Relaxed point defects in SiGe (P3112)

Each is one defect in a periodic cell, named by the atoms that it adds and removes. Nearby atoms may have rearranged, and its site needn't be the most stable one. Unless it was free, the lattice is the bulk crystal's, which may come from another functional.

One Ge vacancy (Ge23Si24, charge +2), loosely relaxed in r2SCAN:
47
Lattice="0 0 10.3925 5.5502 9.6133 0 -5.5502 9.6133 0" pbc="T T T"
Si 0.805 3.65 0
Si -1.976 8.503 0.038
Ge 2.757 12.224 0.84
Ge -0.01 7.398 0.852
Ge -2.778 12.191 0.934
Ge 0.045 17.105 0.899
Si -0.847 13.397 1.633
Si -0.842 3.669 1.701
Si 1.947 8.464 1.695
Si -3.523 8.578 1.865
Ge -0.847 5.887 2.571
Ge 1.927 10.661 2.588
Ge -0.871 15.586 2.566
Ge -3.495 10.836 2.904
Si 0.212 12.133 3.301
Si -2.774 6.989 3.445
Si -0.044 2.295 3.474
Si 2.77 7.102 3.455
Ge 0.886 5.91 4.299
Ge 3.641 10.694 4.336
Ge 0.836 15.521 4.324
Si 0.748 3.7 5.169
Si 3.563 8.472 5.196
Si 0.86 13.313 5.22
Si -2.064 8.084 5.384
Ge -2.818 12.074 5.759
Ge 0.078 7.394 6.062
Ge 2.789 12.197 6.069
Ge -0.055 16.98 6.078
Si -0.871 13.204 6.819
Si -0.841 3.703 6.94
Si -3.696 8.447 7.022
Si 1.974 8.503 6.967
Ge -3.615 10.727 7.697
Ge -0.891 5.915 7.813
Ge 1.899 10.728 7.8
Ge -0.914 15.454 7.767
Si 0.016 2.289 8.63
Si -0.031 11.892 8.625
Si -2.784 7.082 8.724
Si 2.78 7.069 8.677
Ge 0.885 5.898 9.532
Ge -1.916 10.715 9.52
Ge 3.658 10.706 9.509
Ge 0.859 15.529 9.532
Si 0.807 13.293 10.331
Si 3.6 8.489 10.378

One Ge vacancy (Ge23Si24, charge -2), loosely relaxed in r2SCAN:
47
Lattice="0 0 10.3925 5.5502 9.6133 0 -5.5502 9.6133 0" pbc="T T T"
Si 0.776 3.688 0.007
Si -1.967 8.521 0.053
Ge 2.766 12.201 0.835
Ge 0.027 7.44 0.878
Ge -2.789 12.275 0.9
Ge 0.074 17.084 0.901
Si -0.874 3.733 1.726
Si 2 8.493 1.733
Si -0.772 13.281 1.709
Si -3.52 8.636 1.882
Ge -0.864 5.972 2.614
Ge 1.898 10.732 2.578
Ge -0.804 15.525 2.574
Ge -3.419 10.951 2.898
Si -0.039 2.336 3.445
Si -0.17 11.678 3.401
Si 2.81 7.062 3.46
Si -2.704 7.21 3.6
Ge 0.886 5.905 4.345
Ge 3.651 10.697 4.314
Ge 0.928 15.497 4.33
Si 0.758 13.177 5.056
Si 0.755 3.66 5.202
Si 3.616 8.456 5.192
Si -1.886 8.757 5.279
Ge -2.857 11.84 5.738
Ge 2.734 12.181 6.043
Ge -0.027 7.414 6.067
Ge 0.018 16.957 6.085
Si -0.906 13.129 6.761
Si -0.876 3.696 6.929
Si 1.967 8.442 6.922
Si -3.581 8.443 6.967
Ge -0.901 15.403 7.742
Ge -0.864 5.923 7.811
Ge -3.71 10.686 7.763
Ge 1.896 10.674 7.773
Si -0.039 11.857 8.599
Si -0.026 2.297 8.65
Si 2.798 7.049 8.663
Si -2.764 7.091 8.719
Ge 0.874 5.914 9.541
Ge -1.963 10.743 9.526
Ge 3.646 10.703 9.503
Ge 0.869 15.509 9.519
Si 0.798 13.259 10.33
Si 3.622 8.469 10.377

One Ge vacancy (Ge23Si24, charge -4), loosely relaxed in r2SCAN:
47
Lattice="0 0 10.3925 5.5502 9.6133 0 -5.5502 9.6133 0" pbc="T T T"
Si 0.823 3.64 0.023
Si 0.781 13.276 0.039
Ge -0.002 7.401 0.866
Ge 2.765 12.18 0.89
Ge -0.005 16.994 0.872
Ge -2.808 12.125 0.992
Si -3.629 8.524 1.737
Si 1.945 8.523 1.749
Si -0.817 3.656 1.755
Si -0.82 13.203 1.841
Ge -0.881 5.906 2.601
Ge -0.873 15.484 2.595
Ge 1.793 10.766 2.655
Ge -3.366 10.625 2.949
Si 0.069 2.231 3.457
Si 2.767 7.078 3.464
Si -2.761 7.151 3.491
Si -0.322 11.671 3.679
Ge 3.648 10.724 4.311
Ge 0.893 15.509 4.327
Ge 0.858 5.894 4.352
Si -1.95 8.897 4.969
Si 0.887 3.628 5.204
Si 3.581 8.482 5.191
Si 0.765 13.244 5.161
Ge -2.556 11.989 5.696
Ge -0.113 7.486 5.994
Ge 2.773 12.22 6.057
Ge 0.028 17.039 6.061
Si -3.524 8.532 6.821
Si -0.798 3.683 6.909
Si 1.912 8.471 6.908
Si -0.873 13.289 6.911
Ge -3.588 10.785 7.668
Ge -0.855 5.931 7.755
Ge 1.906 10.713 7.786
Ge -0.858 15.527 7.773
Si 0.033 2.275 8.639
Si -2.789 7.107 8.613
Si 2.77 7.084 8.652
Si -0.015 11.911 8.667
Ge 0.868 5.883 9.525
Ge -1.935 10.728 9.527
Ge 3.664 10.717 9.517
Ge 0.868 15.514 9.52
Si -1.997 8.476 10.377
Si 3.576 8.474 10.39

One Ge vacancy (Ge23Si24, charge +1, atomic moments summing to 0.4 μB), loosely relaxed in r2SCAN:
47
Lattice="0 0 10.3925 5.5502 9.6133 0 -5.5502 9.6133 0" pbc="T T T"
Si 0.806 3.659 0
Si -1.954 8.478 0.009
Ge 0 7.387 0.867
Ge -2.758 12.223 0.892
Ge 2.765 12.216 0.866
Ge 0.027 17.095 0.877
Si -0.828 13.388 1.649
Si -0.827 3.668 1.719
Si 1.944 8.473 1.713
Si -3.524 8.53 1.804
Ge -0.85 5.891 2.601
Ge 1.892 10.686 2.594
Ge -0.857 15.581 2.57
Ge -3.484 10.797 2.797
Si 0.048 12.03 3.354
Si -0.01 2.275 3.48
Si -2.768 7.041 3.463
Si 2.776 7.095 3.456
Ge 0.884 5.922 4.332
Ge 3.641 10.688 4.323
Ge 0.859 15.522 4.325
Si 0.783 3.687 5.174
Si 3.569 8.465 5.196
Si 0.838 13.292 5.185
Si -2.062 8.366 5.281
Ge -2.797 12.076 5.897
Ge 0.009 7.423 6.064
Ge 2.789 12.2 6.051
Ge -0.046 16.976 6.079
Si -0.827 3.689 6.934
Si 1.954 8.493 6.942
Si -0.823 13.211 6.859
Si -3.674 8.435 6.996
Ge -0.873 5.912 7.791
Ge -3.651 10.68 7.765
Ge 1.916 10.717 7.786
Ge -0.918 15.463 7.777
Si 0.004 2.284 8.648
Si -0.001 11.875 8.645
Si -2.773 7.064 8.69
Si 2.76 7.073 8.668
Ge 0.87 5.893 9.526
Ge -1.904 10.706 9.524
Ge 3.649 10.714 9.521
Ge 0.865 15.524 9.524
Si 3.581 8.489 10.375
Si 0.822 13.292 10.351

One Ge vacancy (Ge23Si24, charge +3, atomic moments summing to 0.4 μB), relaxed in r2SCAN:
47
Lattice="0 0 10.3925 5.5502 9.6133 0 -5.5502 9.6133 0" pbc="T T T"
Si -1.957 8.479 0.003
Ge 0.004 7.396 0.838
Ge -2.767 12.212 0.855
Ge 2.766 12.219 0.865
Ge 0.018 17.033 0.867
Si -0.837 3.682 1.719
Si 1.957 8.455 1.692
Si -0.853 13.369 1.659
Si -3.556 8.49 1.759
Ge -0.85 5.906 2.561
Ge 1.938 10.644 2.599
Ge -3.728 10.742 2.56
Ge -0.876 15.559 2.58
Si 0.227 12.106 3.309
Si -2.78 7.01 3.43
Si -0.062 2.279 3.49
Si 2.779 7.1 3.451
Ge 0.886 5.93 4.287
Ge 0.84 15.529 4.326
Ge 3.629 10.685 4.358
Si 0.758 3.722 5.153
Si 3.564 8.466 5.198
Si 0.858 13.314 5.217
Si -2.045 8.126 5.353
Ge 0.083 7.4 6.058
Ge 2.78 12.193 6.084
Ge -2.858 12.309 6.118
Ge -0.042 17.002 6.067
Si -0.841 3.69 6.931
Si -0.802 13.261 6.908
Si -3.681 8.466 6.995
Si 1.982 8.496 6.965
Ge -0.878 5.909 7.792
Ge -3.636 10.704 7.793
Ge 1.916 10.714 7.816
Ge -0.871 15.505 7.788
Si -0.007 2.286 8.653
Si -2.772 7.076 8.687
Si 2.788 7.067 8.671
Si 0.003 11.879 8.655
Ge 0.889 5.904 9.512
Ge -1.887 10.699 9.521
Ge 3.654 10.696 9.537
Ge 0.89 15.507 9.526
Si 0.798 3.671 10.385
Si 3.605 8.474 10.378
Si 0.815 13.283 10.361

One Ge vacancy (Ge23Si24, charge -1, atomic moments summing to 0.4 μB), loosely relaxed in r2SCAN:
47
Lattice="0 0 10.3925 5.5502 9.6133 0 -5.5502 9.6133 0" pbc="T T T"
Si -1.954 8.498 0.038
Ge -2.779 12.288 0.838
Ge 0.013 7.41 0.885
Ge 2.76 12.212 0.859
Ge 0.064 17.097 0.887
Si -0.808 13.355 1.649
Si -0.853 3.71 1.736
Si 1.974 8.481 1.727
Si -3.519 8.618 1.839
Ge -0.87 5.945 2.637
Ge 1.876 10.713 2.586
Ge -0.816 15.563 2.569
Ge -3.369 10.916 2.794
Si 0.019 2.291 3.438
Si -0.14 11.84 3.351
Si 2.796 7.073 3.46
Si -2.73 7.198 3.571
Ge 3.661 10.694 4.3
Ge 0.91 15.514 4.327
Ge 0.893 5.897 4.36
Si 0.774 13.22 5.095
Si 0.825 3.621 5.194
Si 3.598 8.46 5.19
Si -1.998 8.683 5.336
Ge -2.787 11.802 5.838
Ge 2.763 12.194 6.028
Ge -0.026 7.44 6.067
Ge -0.02 16.948 6.087
Si -0.88 13.137 6.803
Si -0.834 3.684 6.914
Si 1.964 8.467 6.927
Si -3.657 8.423 7.024
Ge -0.872 5.916 7.789
Ge -3.719 10.659 7.818
Ge 1.916 10.695 7.77
Ge -0.919 15.408 7.757
Si -0.013 11.854 8.613
Si -0.031 2.294 8.663
Si -2.768 7.064 8.72
Si 2.78 7.058 8.664
Ge 0.86 5.915 9.527
Ge -1.93 10.722 9.522
Ge 3.638 10.712 9.521
Ge 0.861 15.512 9.52
Si 0.812 13.272 10.33
Si 0.772 3.695 10.387
Si 3.605 8.477 10.377

One Ge vacancy (Ge23Si24, charge -3, atomic moments summing to 0.5 μB), loosely relaxed in r2SCAN:
47
Lattice="0 0 10.3925 5.5502 9.6133 0 -5.5502 9.6133 0" pbc="T T T"
Si 0.832 3.643 0.012
Si 3.555 8.484 0
Si 0.796 13.291 0.04
Ge -0.011 7.375 0.867
Ge 2.76 12.195 0.919
Ge -0.02 17.01 0.857
Ge -2.79 12.13 0.959
Si -3.618 8.493 1.697
Si 1.917 8.517 1.748
Si -0.791 3.631 1.76
Si -0.842 13.272 1.788
Ge -0.876 5.878 2.615
Ge -0.886 15.52 2.587
Ge 1.762 10.758 2.667
Ge -3.324 10.578 2.883
Si 0.118 2.186 3.454
Si -2.785 7.116 3.455
Si 2.754 7.09 3.464
Si -0.32 11.84 3.649
Ge 3.652 10.719 4.295
Ge 0.871 15.528 4.326
Ge 0.867 5.893 4.365
Si -2.093 8.823 5.011
Si 0.953 3.601 5.191
Si 3.562 8.488 5.189
Si 0.799 13.292 5.196
Ge -2.489 11.964 5.771
Ge -0.122 7.514 5.983
Ge 2.808 12.23 6.046
Ge -0.014 17.03 6.066
Si -0.752 3.671 6.9
Si -3.598 8.51 6.876
Si 1.903 8.496 6.909
Si -0.83 13.291 6.944
Ge -0.861 5.927 7.731
Ge -3.587 10.757 7.71
Ge 1.928 10.733 7.786
Ge -0.881 15.527 7.783
Si -2.792 7.082 8.611
Si 2.75 7.097 8.65
Si 0.036 2.268 8.651
Si 0.011 11.905 8.684
Ge 0.86 5.882 9.509
Ge -1.905 10.711 9.528
Ge 3.659 10.726 9.54
Ge 0.858 15.518 9.518
Si -1.981 8.455 10.359

One Si vacancy (Ge24Si23, charge +2), relaxed in r2SCAN:
47
Lattice="0 0 10.3925 5.5502 9.6133 0 -5.5502 9.6133 0" pbc="T T T"
Si 0.743 3.615 0.143
Ge 2.646 12.041 0.725
Ge -0.003 7.466 0.821
Ge -2.751 12.206 0.883
Ge 0.004 16.992 0.858
Si -3.615 8.472 1.707
Si 1.974 8.489 1.728
Si -0.821 13.31 1.752
Ge -3.591 10.686 2.57
Ge 1.894 10.714 2.624
Ge -0.844 15.527 2.599
Ge -0.778 6.161 2.718
Si 0.067 2.283 3.395
Si -2.85 7.101 3.479
Si 2.822 7.104 3.46
Si -0.002 11.895 3.474
Ge -1.887 10.695 4.336
Ge 3.678 10.753 4.301
Ge 0.977 5.903 4.386
Ge 0.851 15.51 4.365
Si 0.8 3.677 5.174
Si -1.964 8.476 5.203
Si 3.603 8.506 5.182
Si 0.811 13.28 5.209
Ge 0.006 7.399 6.082
Ge -2.781 12.197 6.054
Ge 2.787 12.205 6.061
Ge -0.011 17.03 6.075
Si -0.819 3.683 6.933
Si -3.62 8.498 6.937
Si 1.955 8.476 6.929
Si -0.831 13.304 6.919
Ge -0.863 5.906 7.799
Ge -3.641 10.738 7.796
Ge 1.91 10.701 7.765
Ge -0.884 15.521 7.776
Si -2.776 7.09 8.64
Si -0.003 2.296 8.692
Si 2.752 7.034 8.674
Si 0.002 11.876 8.652
Ge 3.707 10.618 9.45
Ge -1.9 10.723 9.516
Ge 0.868 15.538 9.489
Ge 0.832 5.855 9.577
Si 3.589 8.425 10.381
Si -1.985 8.493 10.37
Si 0.761 13.336 10.374

One Si vacancy (Ge24Si23, charge -2, atomic moments summing to 0.9 μB), loosely relaxed in r2SCAN:
47
Lattice="0 0 10.3925 5.5502 9.6133 0 -5.5502 9.6133 0" pbc="T T T"
Si 0.641 3.602 0.016
Si -1.962 8.443 0.034
Si 0.868 13.258 0.012
Ge 3.066 12.418 0.827
Ge -2.824 12.228 0.851
Ge -0.015 17.02 0.863
Ge -0.053 7.267 0.983
Si 1.916 8.504 1.733
Si -0.834 13.307 1.71
Si -3.614 8.49 1.759
Ge 1.994 10.82 2.486
Ge -0.893 5.527 2.64
Ge -3.687 10.754 2.611
Ge -0.874 15.536 2.598
Si -0.027 2.477 3.437
Si -2.713 7.038 3.447
Si 0.029 11.901 3.43
Si 2.77 7.123 3.475
Ge -1.885 10.709 4.306
Ge 3.688 10.769 4.292
Ge 0.883 15.548 4.325
Ge 0.876 5.933 4.354
Si 0.857 3.707 5.24
Si -1.968 8.469 5.182
Si 3.587 8.525 5.187
Si 0.803 13.304 5.177
Ge 2.772 12.224 6.039
Ge -0.01 7.415 6.088
Ge -2.745 12.191 6.07
Ge -0.011 17.025 6.067
Si -0.822 3.681 6.927
Si -3.594 8.474 6.927
Si 1.939 8.498 6.928
Si -0.812 13.296 6.932
Ge -0.874 5.907 7.812
Ge -3.609 10.696 7.788
Ge 1.898 10.724 7.765
Ge -0.881 15.528 7.785
Si -0.003 2.224 8.614
Si -2.791 7.076 8.676
Si 2.739 7.064 8.664
Si 0.007 11.892 8.669
Ge 3.627 10.703 9.504
Ge 0.851 15.499 9.529
Ge 0.848 5.848 9.562
Ge -1.887 10.692 9.551
Si 3.546 8.469 10.379

One Si vacancy (Ge24Si23, charge -4), loosely relaxed in r2SCAN:
47
Lattice="0 0 10.3925 5.5502 9.6133 0 -5.5502 9.6133 0" pbc="T T T"
Si -1.952 8.437 0.007
Si 0.87 13.214 0.031
Si 0.618 3.638 0.211
Ge -2.798 12.218 0.845
Ge -0.006 17.026 0.864
Ge -0.044 7.282 0.973
Ge 3.066 12.529 0.992
Si -3.588 8.496 1.749
Si 1.907 8.509 1.734
Si -0.827 13.283 1.724
Ge -0.986 5.457 2.468
Ge 1.975 10.806 2.489
Ge -3.671 10.737 2.615
Ge -0.875 15.528 2.596
Si -0.071 2.487 3.242
Si -2.674 7.052 3.425
Si 2.741 7.092 3.469
Si 0.037 11.9 3.461
Ge 0.796 5.887 4.268
Ge -1.877 10.708 4.318
Ge 3.732 10.749 4.271
Ge 0.908 15.56 4.314
Si 0.804 3.636 5.148
Si -1.975 8.466 5.192
Si 3.562 8.511 5.176
Si 0.827 13.311 5.185
Ge 2.804 12.207 6.033
Ge -0.004 7.385 6.066
Ge -2.771 12.205 6.056
Ge -0.018 17.026 6.059
Si -0.789 3.663 6.93
Si -3.602 8.478 6.94
Si 1.94 8.499 6.929
Si -0.82 13.306 6.918
Ge -0.847 5.889 7.818
Ge -3.637 10.715 7.799
Ge 1.922 10.736 7.787
Ge -0.884 15.538 7.794
Si 0.029 2.302 8.711
Si -2.785 7.055 8.673
Si 2.741 7.096 8.677
Si 0.001 11.907 8.655
Ge -1.884 10.685 9.536
Ge 0.854 15.469 9.541
Ge 0.891 5.818 9.575
Ge 3.62 10.795 9.593
Si 3.56 8.511 10.388

One Si vacancy (Ge24Si23, charge +1, atomic moments summing to 0.4 μB), relaxed in r2SCAN:
47
Lattice="0 0 10.3925 5.5502 9.6133 0 -5.5502 9.6133 0" pbc="T T T"
Si 0.8 13.318 0.015
Ge 0.006 7.436 0.818
Ge 2.792 12.192 0.835
Ge -2.818 12.252 0.886
Ge 0.009 17.005 0.864
Si -3.607 8.488 1.715
Si 1.973 8.495 1.728
Si -0.836 13.304 1.743
Ge -0.823 5.959 2.589
Ge -3.658 10.71 2.591
Ge 1.93 10.733 2.622
Ge -0.849 15.523 2.595
Si -2.809 7.073 3.443
Si 2.791 7.072 3.454
Si 0 11.887 3.463
Si 0.013 2.173 3.59
Ge 0.916 5.849 4.321
Ge -1.901 10.714 4.318
Ge 0.871 15.509 4.343
Ge 3.629 10.686 4.384
Si 0.798 3.645 5.219
Si 3.573 8.45 5.199
Si -1.957 8.479 5.167
Si 0.802 13.277 5.203
Ge 0.006 7.384 6.034
Ge -2.76 12.21 6.066
Ge 2.76 12.203 6.09
Ge -0.001 17.015 6.064
Si -0.85 3.694 6.933
Si -3.602 8.494 6.911
Si 1.941 8.478 6.929
Si -0.818 13.296 6.944
Ge -0.876 5.922 7.77
Ge -3.637 10.724 7.779
Ge 1.909 10.702 7.812
Ge -0.86 15.524 7.787
Si 0.007 2.301 8.646
Si -2.778 7.101 8.643
Si 2.788 7.085 8.659
Si 0 11.88 8.685
Ge 0.867 5.93 9.494
Ge -1.925 10.739 9.539
Ge 3.704 10.692 9.514
Ge 0.879 15.526 9.513
Si 0.789 3.713 10.35
Si -1.973 8.5 10.375
Si 3.605 8.465 10.389

One Si vacancy (Ge24Si23, charge +3, atomic moments summing to 0.4 μB), relaxed in r2SCAN:
47
Lattice="0 0 10.3925 5.5502 9.6133 0 -5.5502 9.6133 0" pbc="T T T"
Ge 2.572 12.012 0.72
Ge 0.004 7.469 0.81
Ge -2.746 12.225 0.896
Ge 0.004 16.989 0.857
Si -3.617 8.462 1.697
Si 1.989 8.478 1.727
Si -0.82 13.316 1.761
Ge -3.615 10.674 2.55
Ge 1.875 10.699 2.64
Ge -0.84 15.529 2.6
Ge -0.786 6.203 2.722
Si -2.859 7.114 3.48
Si 2.821 7.082 3.458
Si -0.011 11.902 3.48
Si 0.127 2.07 3.687
Ge -1.902 10.708 4.327
Ge 0.968 5.884 4.37
Ge 3.625 10.706 4.379
Ge 0.85 15.507 4.364
Si 0.811 3.685 5.238
Si -1.974 8.488 5.194
Si 3.583 8.459 5.202
Si 0.793 13.283 5.216
Ge 0 7.409 6.052
Ge -2.771 12.202 6.074
Ge 2.757 12.223 6.084
Ge -0.007 17.023 6.075
Si -0.849 3.7 6.93
Si -3.62 8.493 6.925
Si 1.943 8.493 6.928
Si -0.837 13.311 6.934
Ge -0.882 5.925 7.772
Ge -3.638 10.718 7.783
Ge 1.905 10.714 7.798
Ge -0.878 15.527 7.778
Si -0.002 2.283 8.625
Si -2.782 7.096 8.635
Si 2.783 7.088 8.65
Si -0.015 11.88 8.659
Ge 0.859 5.929 9.493
Ge 3.724 10.642 9.474
Ge -1.91 10.718 9.527
Ge 0.87 15.54 9.489
Si 0.961 3.677 10.243
Si 3.611 8.442 10.383
Si -1.987 8.487 10.367
Si 0.733 13.339 10.372

One Si vacancy (Ge24Si23, charge -1, atomic moments summing to 1.4 μB), loosely relaxed in r2SCAN:
47
Lattice="0 0 10.3925 5.5502 9.6133 0 -5.5502 9.6133 0" pbc="T T T"
Si 3.565 8.499 0.004
Si 0.829 13.289 0.023
Ge -0.037 7.344 0.912
Ge -2.765 12.208 0.868
Ge 2.925 12.391 0.938
Ge -0.017 17.021 0.864
Si -3.608 8.477 1.729
Si 1.923 8.502 1.733
Si -0.823 13.307 1.742
Ge -0.938 5.66 2.522
Ge -3.641 10.71 2.595
Ge 1.934 10.772 2.555
Ge -0.878 15.536 2.599
Si -2.757 7.053 3.44
Si 0.003 2.274 3.489
Si 2.751 7.093 3.459
Si 0.013 11.9 3.468
Ge 0.838 5.881 4.282
Ge -1.884 10.701 4.324
Ge 3.642 10.713 4.328
Ge 0.87 15.537 4.328
Si 0.827 3.67 5.201
Si -1.971 8.464 5.177
Si 3.57 8.476 5.19
Si 0.808 13.302 5.201
Ge -0.001 7.393 6.045
Ge -2.759 12.194 6.064
Ge 2.778 12.211 6.068
Ge -0.012 17.02 6.063
Si -0.813 3.679 6.927
Si -3.602 8.48 6.921
Si 1.938 8.501 6.927
Si -0.822 13.3 6.939
Ge -0.861 5.91 7.785
Ge -3.623 10.708 7.791
Ge 1.921 10.729 7.809
Ge -0.875 15.533 7.788
Si 0.011 2.267 8.653
Si -2.786 7.074 8.655
Si 2.773 7.104 8.66
Si 0.009 11.899 8.675
Ge 0.874 5.918 9.525
Ge -1.883 10.696 9.53
Ge 0.854 15.515 9.527
Ge 3.652 10.76 9.578
Si 0.834 3.676 10.351
Si -1.967 8.458 10.39

One Si vacancy (Ge24Si23, charge -3, atomic moments summing to 0.5 μB), loosely relaxed in r2SCAN:
47
Lattice="0 0 10.3925 5.5502 9.6133 0 -5.5502 9.6133 0" pbc="T T T"
Si 3.567 8.519 0.005
Si 0.869 13.248 0.044
Si 0.717 3.667 0.26
Ge -0.037 7.353 0.924
Ge -2.741 12.204 0.856
Ge -0.01 17.025 0.865
Ge 2.992 12.479 1.096
Si -3.586 8.485 1.721
Si 1.914 8.499 1.732
Si -0.805 13.286 1.749
Ge -1.015 5.57 2.382
Ge 1.916 10.753 2.541
Ge -3.626 10.707 2.59
Ge -0.878 15.527 2.601
Si -0.053 2.384 3.18
Si -2.713 7.061 3.421
Si 2.732 7.077 3.46
Si 0.021 11.894 3.492
Ge 0.763 5.877 4.214
Ge -1.885 10.699 4.336
Ge 3.699 10.721 4.263
Ge 0.896 15.549 4.322
Si 0.774 3.631 5.085
Si -1.983 8.46 5.192
Si 3.562 8.488 5.177
Si 0.832 13.306 5.204
Ge -0.002 7.375 6.042
Ge -2.797 12.21 6.042
Ge 2.816 12.189 6.048
Ge -0.018 17.021 6.062
Si -0.772 3.652 6.927
Si -3.612 8.491 6.94
Si 1.944 8.493 6.93
Si -0.831 13.306 6.921
Ge -0.831 5.885 7.8
Ge -3.646 10.736 7.81
Ge 1.941 10.734 7.814
Ge -0.878 15.537 7.8
Si -2.78 7.054 8.652
Si 2.757 7.101 8.678
Si 0.018 11.916 8.662
Si 0.03 2.329 8.764
Ge -1.869 10.696 9.515
Ge 0.862 15.487 9.539
Ge 0.892 5.853 9.581
Ge 3.63 10.819 9.645
Si -1.957 8.455 10.367

One interstitial Ge atom (Ge25Si24, charge +4), relaxed in r2SCAN:
49
Lattice="0 0 10.3925 5.5502 9.6133 0 -5.5502 9.6133 0" pbc="T T T"
Si 0.804 3.657 0.009
Si -1.898 8.47 0.029
Ge 2.839 12.219 0.786
Ge 0.045 7.396 0.873
Ge -2.743 12.214 0.851
Ge 0.041 17.04 0.874
Si -0.784 13.443 1.615
Si -0.834 3.715 1.706
Si -3.531 8.429 1.746
Si 1.991 8.443 1.701
Ge 2.066 10.657 2.495
Ge -0.833 5.912 2.575
Ge -3.869 10.613 2.612
Ge -0.851 15.59 2.6
Si 0.411 12.134 3.248
Si -0.101 2.328 3.468
Si -2.761 6.978 3.463
Si 2.783 7.088 3.465
Ge -1.847 11.858 3.649
Ge 0.896 5.913 4.304
Ge 3.645 10.682 4.349
Ge 0.86 15.524 4.33
Ge -2.847 10.094 5.014
Si 0.708 3.726 5.189
Si 3.581 8.467 5.194
Si 0.903 13.323 5.195
Si -1.964 7.996 5.407
Ge 2.784 12.172 6.08
Ge -2.803 12.465 6.051
Ge -0.051 16.969 6.056
Ge 0.134 7.283 6.163
Si -0.741 13.267 6.92
Si -0.865 3.664 6.953
Si -3.707 8.381 7.041
Si 2.009 8.467 6.963
Ge -3.626 10.683 7.809
Ge 1.93 10.674 7.782
Ge -0.864 15.478 7.786
Ge -0.848 5.843 7.87
Si 0.009 2.278 8.644
Si 0.037 11.832 8.63
Si 2.816 7.047 8.678
Si -2.717 7.03 8.762
Ge -1.836 10.672 9.531
Ge 3.689 10.664 9.483
Ge 0.868 15.523 9.526
Ge 0.932 5.886 9.564
Si 0.886 13.261 10.282
Si 3.632 8.458 10.376

One interstitial Ge atom (Ge25Si24, charge -2), loosely relaxed in r2SCAN:
49
Lattice="0 0 10.3925 5.5502 9.6133 0 -5.5502 9.6133 0" pbc="T T T"
Si 3.624 8.466 0.021
Ge -2.776 12.262 0.835
Ge 0.019 7.442 0.856
Ge 2.76 12.241 0.895
Ge 0.038 16.989 0.858
Si -0.845 3.733 1.718
Si -3.585 8.487 1.711
Si 1.972 8.511 1.742
Si -0.82 13.316 1.701
Ge -3.737 10.736 2.496
Ge -0.854 5.958 2.58
Ge 1.878 10.731 2.604
Ge -0.831 15.521 2.616
Si -0.045 2.309 3.457
Si -2.743 7.136 3.457
Si 2.796 7.094 3.457
Si -0.051 11.882 3.459
Ge 0.885 5.926 4.317
Ge 3.613 10.71 4.338
Ge -2.032 10.782 4.252
Ge 0.938 15.495 4.34
Si 0.753 3.703 5.183
Si -1.963 8.52 5.229
Si 3.592 8.471 5.197
Si 0.794 13.219 5.181
Ge -0.049 10.361 6.042
Ge -2.794 12.247 6.024
Ge 0.009 7.403 6.089
Ge 2.769 12.179 6.097
Ge 0.006 16.989 6.072
Si -0.851 3.712 6.928
Si -3.613 8.512 6.93
Si 1.967 8.502 6.938
Si -0.797 13.213 6.907
Ge -0.868 5.916 7.831
Ge -3.62 10.74 7.777
Ge -0.856 15.47 7.796
Ge 2.024 10.701 7.904
Si 0.027 11.846 8.644
Si 0.03 2.327 8.651
Si -2.755 7.118 8.662
Si 2.841 7.099 8.67
Ge 0.897 5.949 9.526
Ge -1.9 10.739 9.513
Ge 0.903 15.509 9.504
Ge 3.75 10.734 9.63
Si 0.797 3.72 10.379
Si -1.957 8.502 10.371
Si 0.797 13.283 10.367

One interstitial Ge atom (Ge25Si24, charge -4), loosely relaxed in r2SCAN:
49
Lattice="0 0 10.3925 5.5502 9.6133 0 -5.5502 9.6133 0" pbc="T T T"
Si 0.818 3.705 0.017
Si -2 8.522 0.022
Ge 2.826 12.296 0.816
Ge -0.019 17.094 0.835
Ge -0.018 7.492 0.911
Ge -2.775 12.238 0.911
Si -3.659 8.586 1.719
Si -0.839 13.451 1.669
Si -0.802 3.732 1.776
Si 1.916 8.621 1.752
Ge -0.902 5.97 2.631
Ge 1.987 10.866 2.597
Ge -0.917 15.64 2.586
Ge -3.497 10.735 2.72
Ge -1.057 9.995 3.084
Si 0.046 12.098 3.333
Si 0.058 2.323 3.505
Si -2.835 7.189 3.481
Si 2.725 7.193 3.474
Ge 0.858 5.933 4.347
Ge 0.818 15.588 4.35
Ge 3.687 10.774 4.356
Si 0.844 3.688 5.201
Si 3.505 8.524 5.228
Si 0.746 13.34 5.224
Si -2.132 8.415 5.364
Ge -0.88 10.434 5.561
Ge -2.684 12.152 5.974
Ge -0.075 7.367 6.093
Ge 2.762 12.278 6.06
Ge -0.101 17.043 6.12
Si -0.807 3.708 6.937
Si -3.735 8.487 7.048
Si 1.86 8.521 6.953
Si -0.885 13.34 6.983
Ge -3.629 10.773 7.781
Ge 1.879 10.76 7.78
Ge -0.888 5.901 7.864
Ge -0.923 15.539 7.864
Si 0.025 2.327 8.687
Si -2.791 7.124 8.724
Si 2.735 7.143 8.703
Si -0.008 11.942 8.675
Ge -1.911 10.757 9.543
Ge 3.649 10.764 9.498
Ge 0.858 15.557 9.545
Ge 0.844 5.953 9.586
Si 3.544 8.532 10.387
Si 0.802 13.322 10.37
